Relaxed structures from a DFT study of InMe3 adsorbed on bare bixbyite In2O3(111)

They can include metastable forms and reference structures, such as a clean host or a free molecule. Learned potentials proposed many of the starting structures, and made any amorphous part.

A slab (C3H9In49O72), relaxed in r2SCAN+rVV10 with the first 40 atoms held:
133
Lattice="14.3236 0 0 -7.1618 12.4046 0 0 0 29" pbc="T T F"
O -0.072 6.263 5
O 1.769 9.211 5
O -1.705 9.331 5
O 3.417 6.011 5.369
O -3.668 6.436 5.37
O 0.243 12.359 5.369
O 10.505 0.03 5.508
O 8.788 2.981 5.468
O 1.933 3.287 5.507
O 5.347 3.3 5.468
O 7.343 6.12 5.468
O 9.039 9.083 5.508
In -0.003 8.268 5.784
In 6.966 1.944 5.857
In 9.152 5.06 5.857
In 5.36 5.396 5.857
In -1.804 5.543 5.966
In 3.259 8.071 5.965
In -1.462 11.191 5.966
In 10.611 2.016 6.104
In 3.6 2.203 6.105
In 1.517 5.307 6.093
In 7.268 8.181 6.105
In -3.327 8.433 6.094
In 1.802 11.065 6.093
In 0.326 2.225 6.333
In -5.4 11.005 6.333
In 5.066 11.575 6.333
O 1.904 0.682 6.372
O 12.775 1.308 6.37
O 6.798 10.41 6.373
O 5.116 0.781 6.595
O 11.085 4.04 6.595
O 5.277 7.579 6.595
O -0.346 4.232 6.854
O 3.665 9.989 6.854
O -3.326 10.585 6.854
O 1.596 7.308 7.069
O -1.633 7.364 7.07
O 0.03 10.133 7.069
O 7.218 2.203 7.965
O 5.455 5.042 7.964
O 8.806 5.16 7.969
O 10.522 1.816 8.247
O 3.476 2.387 8.239
O 7.485 8.199 8.244
O 1.928 4.869 8.393
O -3.912 8.295 8.389
O 1.977 11.64 8.396
O 0.304 1.988 8.483
O -5.6 11.14 8.489
O 5.275 11.676 8.488
In 10.523 3.998 8.748
In 5.601 7.103 8.736
In 2.061 0.827 8.776
In 5.349 1.286 8.752
In 12.581 1.359 8.79
In 6.847 10.206 8.774
In 0 4.141 8.972
In 7.162 4.135 8.982
In -3.573 10.332 8.978
In 3.565 10.334 8.968
In 1.745 6.919 9.116
In -2.046 7.431 9.115
In 0.292 10.455 9.116
In 8.698 1.154 9.174
In 3.804 4.286 9.181
In 8.972 6.974 9.199
O -0.304 6.271 9.528
O 1.882 9.009 9.536
O -1.569 9.518 9.524
O -1.938 3.381 9.603
O 5.169 9.017 9.56
O -3.264 12.381 9.604
O 6.815 0.057 9.727
O 10.861 5.876 9.744
O 3.802 6.469 9.733
O 5.52 3.105 10.006
O 8.873 3.228 10.005
O 7.091 6.071 10.008
O 12.741 0.936 10.909
O 1.632 0.953 10.854
O 7.068 10.525 10.876
O 0.311 3.985 11.14
O -3.855 10.105 11.118
O 3.592 10.687 11.158
O 9.018 0.71 11.33
O 3.257 4.23 11.332
O 9.181 7.486 11.364
O 1.554 6.948 11.646
O 0.362 10.284 11.642
In -0.329 6.056 11.662
O -1.918 7.576 11.651
In 2.067 9.096 11.669
In 5.356 9.459 11.728
In -1.767 9.656 11.658
In -1.587 3.002 11.788
In -3.815 12.248 11.846
In 7.032 0.084 11.859
In 10.992 0.232 11.896
In 1.848 2.765 11.921
In 10.723 6.082 11.874
In 3.701 6.25 11.863
In -7.101 12.397 11.944
In 8.624 9.471 11.979
In 8.934 2.89 12.101
In 5.181 3.211 12.103
In 7.353 6.309 12.107
O 6.971 2.136 12.527
O -1.931 4.968 12.499
O 8.986 4.972 12.529
O 5.522 5.293 12.524
O 3.806 8.248 12.492
O -1.903 11.585 12.484
O 3.634 1.843 12.628
O 10.907 2.225 12.625
O 6.914 8.328 12.619
O -5.519 11.377 12.933
O 0.056 1.974 13.023
O 5.431 11.512 13.078
C 5.528 11.377 14.492
H 6.543 11.079 14.775
H 11.744 2.641 14.917
H 4.832 10.617 14.86
H 5.269 12.324 14.992
In -0.005 1.928 15.122
H 1.82 0.002 15.152
H 2.641 1.553 15.296
H -1.646 4.02 15.497
C 12.512 2.949 15.628
C 1.809 0.959 15.679
H 12.199 2.751 16.651
H 1.905 0.822 16.753

A slab (C3H9In49O72), relaxed in r2SCAN+rVV10 with the first 40 atoms held:
133
Lattice="14.3236 0 0 -7.1618 12.4046 0 0 0 29" pbc="T T F"
O -0.072 6.263 5
O 1.769 9.211 5
O -1.705 9.331 5
O 3.417 6.011 5.369
O -3.668 6.436 5.37
O 0.243 12.359 5.369
O 10.505 0.03 5.508
O 8.788 2.981 5.468
O 1.933 3.287 5.507
O 5.347 3.3 5.468
O 7.343 6.12 5.468
O 9.039 9.083 5.508
In -0.003 8.268 5.784
In 6.966 1.944 5.857
In 9.152 5.06 5.857
In 5.36 5.396 5.857
In -1.804 5.543 5.966
In 3.259 8.071 5.965
In -1.462 11.191 5.966
In 10.611 2.016 6.104
In 3.6 2.203 6.105
In 1.517 5.307 6.093
In 7.268 8.181 6.105
In -3.327 8.433 6.094
In 1.802 11.065 6.093
In 0.326 2.225 6.333
In -5.4 11.005 6.333
In 5.066 11.575 6.333
O 1.904 0.682 6.372
O 12.775 1.308 6.37
O 6.798 10.41 6.373
O 5.116 0.781 6.595
O 11.085 4.04 6.595
O 5.277 7.579 6.595
O -0.346 4.232 6.854
O 3.665 9.989 6.854
O -3.326 10.585 6.854
O 1.596 7.308 7.069
O -1.633 7.364 7.07
O 0.03 10.133 7.069
O 5.447 5.048 7.949
O 7.226 2.192 7.955
O 8.808 5.148 7.957
O 10.521 1.806 8.229
O 3.481 2.4 8.223
O 7.487 8.195 8.232
O 1.92 4.864 8.381
O -3.921 8.299 8.369
O 1.98 11.636 8.373
O 0.306 1.997 8.456
O -5.604 11.15 8.464
O 5.319 11.666 8.492
In 2.063 0.837 8.767
In 5.357 1.291 8.751
In 12.582 1.364 8.793
In 10.529 3.989 8.754
In 5.606 7.124 8.755
In 6.899 10.191 8.9
In -0.013 4.134 8.976
In 7.162 4.128 8.962
In -3.614 10.329 8.997
In 3.588 10.331 8.976
In 1.729 6.908 9.121
In -2.057 7.445 9.119
In 0.294 10.448 9.123
In 8.72 1.136 9.19
In 3.797 4.294 9.18
In 8.965 6.972 9.194
O -0.322 6.266 9.488
O 1.872 8.993 9.479
O -1.595 9.54 9.499
O -1.938 3.39 9.578
O 5.208 9.04 9.61
O -3.252 12.384 9.555
O 6.833 0.065 9.716
O 10.867 5.871 9.703
O 3.801 6.474 9.706
O 5.517 3.115 9.974
O 8.873 3.204 9.985
O 7.073 6.041 9.973
O 1.609 0.937 10.797
O 12.733 0.984 10.859
O 7.306 10.415 10.977
O 0.301 3.995 11.127
O -3.898 10.166 11.137
O 3.488 10.668 11.09
O 3.22 4.25 11.317
O 9.169 7.431 11.292
O 9.053 0.682 11.354
In -0.353 6.05 11.62
O 1.525 6.948 11.567
O -1.93 7.591 11.571
In 2.071 9.096 11.615
In -1.82 9.677 11.637
O 0.337 10.255 11.576
In 7.057 0.074 11.845
In 10.698 6.077 11.84
In 3.709 6.256 11.841
In -3.825 12.27 11.806
In 1.826 2.736 11.919
In -1.533 2.963 11.859
In 5.378 9.542 11.859
In 7.153 12.352 11.918
In 11.062 0.17 11.966
In 8.973 2.856 12.088
In 5.197 3.216 12.071
In 7.351 6.288 12.074
In 8.723 9.355 12.32
O -1.954 4.979 12.444
O 3.686 1.849 12.482
O 6.989 2.135 12.478
O 8.974 4.936 12.485
O 5.516 5.267 12.48
O 3.777 8.233 12.453
O -1.884 11.606 12.455
O 10.926 2.224 12.591
O 6.835 8.22 12.598
O 5.43 11.442 12.861
O 0.14 1.94 13.012
O -5.478 11.792 13.12
C -4.555 8.915 14.189
H -4.328 7.851 14.305
H -3.631 9.494 14.255
In 1.082 0.764 14.731
H 2.56 3.069 14.91
H -5.205 9.217 15.009
H 3.633 1.681 15.121
H 6.321 11.306 15.195
C 2.66 2.09 15.385
C 6.664 12.156 15.781
H 12.989 0.439 15.916
H 2.595 2.232 16.465
H 7.014 11.828 16.76

A slab (C3H9In49O72), relaxed in r2SCAN+rVV10 with the first 40 atoms held:
133
Lattice="14.3236 0 0 -7.1618 12.4046 0 0 0 29" pbc="T T F"
O -0.072 6.263 5
O 1.769 9.211 5
O -1.705 9.331 5
O 3.417 6.011 5.369
O -3.668 6.436 5.37
O 0.243 12.359 5.369
O 10.505 0.03 5.508
O 8.788 2.981 5.468
O 1.933 3.287 5.507
O 5.347 3.3 5.468
O 7.343 6.12 5.468
O 9.039 9.083 5.508
In -0.003 8.268 5.784
In 6.966 1.944 5.857
In 9.152 5.06 5.857
In 5.36 5.396 5.857
In -1.804 5.543 5.966
In 3.259 8.071 5.965
In -1.462 11.191 5.966
In 10.611 2.016 6.104
In 3.6 2.203 6.105
In 1.517 5.307 6.093
In 7.268 8.181 6.105
In -3.327 8.433 6.094
In 1.802 11.065 6.093
In 0.326 2.225 6.333
In -5.4 11.005 6.333
In 5.066 11.575 6.333
O 1.904 0.682 6.372
O 12.775 1.308 6.37
O 6.798 10.41 6.373
O 5.116 0.781 6.595
O 11.085 4.04 6.595
O 5.277 7.579 6.595
O -0.346 4.232 6.854
O 3.665 9.989 6.854
O -3.326 10.585 6.854
O 1.596 7.308 7.069
O -1.633 7.364 7.07
O 0.03 10.133 7.069
O 7.23 2.189 7.951
O 5.456 5.047 7.959
O 8.808 5.157 7.956
O 10.51 1.814 8.227
O 3.479 2.376 8.234
O 7.49 8.21 8.235
O 1.926 4.86 8.365
O -3.917 8.303 8.37
O 1.977 11.638 8.37
O 0.303 1.981 8.476
O -5.595 11.18 8.486
O 5.276 11.674 8.462
In 5.354 1.281 8.742
In 12.569 1.359 8.815
In 10.528 3.99 8.751
In 5.598 7.126 8.757
In 6.855 10.229 8.825
In 2.037 0.873 8.918
In 0.002 4.124 8.987
In 7.169 4.132 8.959
In -3.589 10.345 8.97
In 3.579 10.331 8.975
In 1.732 6.899 9.115
In -2.052 7.445 9.118
In 0.309 10.446 9.115
In 8.718 1.138 9.188
In 3.792 4.269 9.181
In 8.969 6.982 9.188
O -0.32 6.278 9.48
O 1.872 8.987 9.48
O -1.574 9.538 9.482
O -1.943 3.399 9.573
O 5.191 9.034 9.585
O -3.256 12.388 9.61
O 6.821 0.052 9.709
O 10.842 5.887 9.711
O 3.796 6.456 9.705
O 5.553 3.087 9.971
O 8.868 3.217 9.984
O 7.1 6.07 9.985
O 12.7 0.943 10.852
O 7.139 10.569 10.873
O 1.719 1.078 11.005
O 0.313 4.034 11.106
O -3.838 10.092 11.091
O 3.481 10.668 11.096
O 9.038 0.677 11.337
O 3.317 4.163 11.297
O 9.199 7.495 11.349
In -0.345 6.027 11.615
O 1.541 6.936 11.569
O -1.912 7.584 11.582
In 2.091 9.075 11.613
In -1.766 9.664 11.616
O 0.357 10.251 11.589
In 7.055 0.074 11.833
In -1.556 2.952 11.845
In 10.709 6.067 11.841
In 3.687 6.213 11.835
In 5.349 9.602 11.85
In -3.836 12.248 11.824
In 11.057 0.183 11.978
In 5.221 3.244 12.049
In 8.619 9.493 11.97
In -0.008 0.023 12.15
In 8.958 2.871 12.082
In 7.355 6.341 12.084
In 1.738 2.903 12.279
O -1.964 4.976 12.446
O 3.817 8.208 12.427
O 6.987 2.136 12.492
O 8.961 4.971 12.477
O 5.542 5.307 12.496
O -1.887 11.589 12.461
O 10.879 2.24 12.584
O 6.921 8.332 12.579
O 3.825 1.779 12.77
O -5.45 11.357 12.936
O 5.385 11.446 12.94
O -0.076 1.951 12.988
H 1.298 4.968 13.969
C 1.999 4.142 14.148
H 2.972 4.608 14.344
H 5.362 4.081 14.837
In 3.666 1.934 14.889
H 6.275 2.594 15.144
H 1.629 3.675 15.068
H 1.157 1.115 15.241
H -4.963 12.097 15.195
C 5.367 3.142 15.397
C 2.093 0.693 15.611
H 5.369 3.377 16.461
H 2.09 0.664 16.7

The free adsorbate (C3H9In), relaxed in r2SCAN+rVV10:
13
C3H9In
In -0.015 0.002 0.006
C -0.678 -2.062 -0.068
H -0.025 -2.687 0.544
H -0.617 -2.433 -1.093
H -1.702 -2.174 0.283
C -1.373 1.588 0.592
H -2.206 1.207 1.182
H -1.782 2.059 -0.305
H -0.853 2.359 1.161
C 2.036 0.476 -0.518
H 2.668 0.356 0.365
H 2.412 -0.196 -1.289
H 2.133 1.506 -0.862
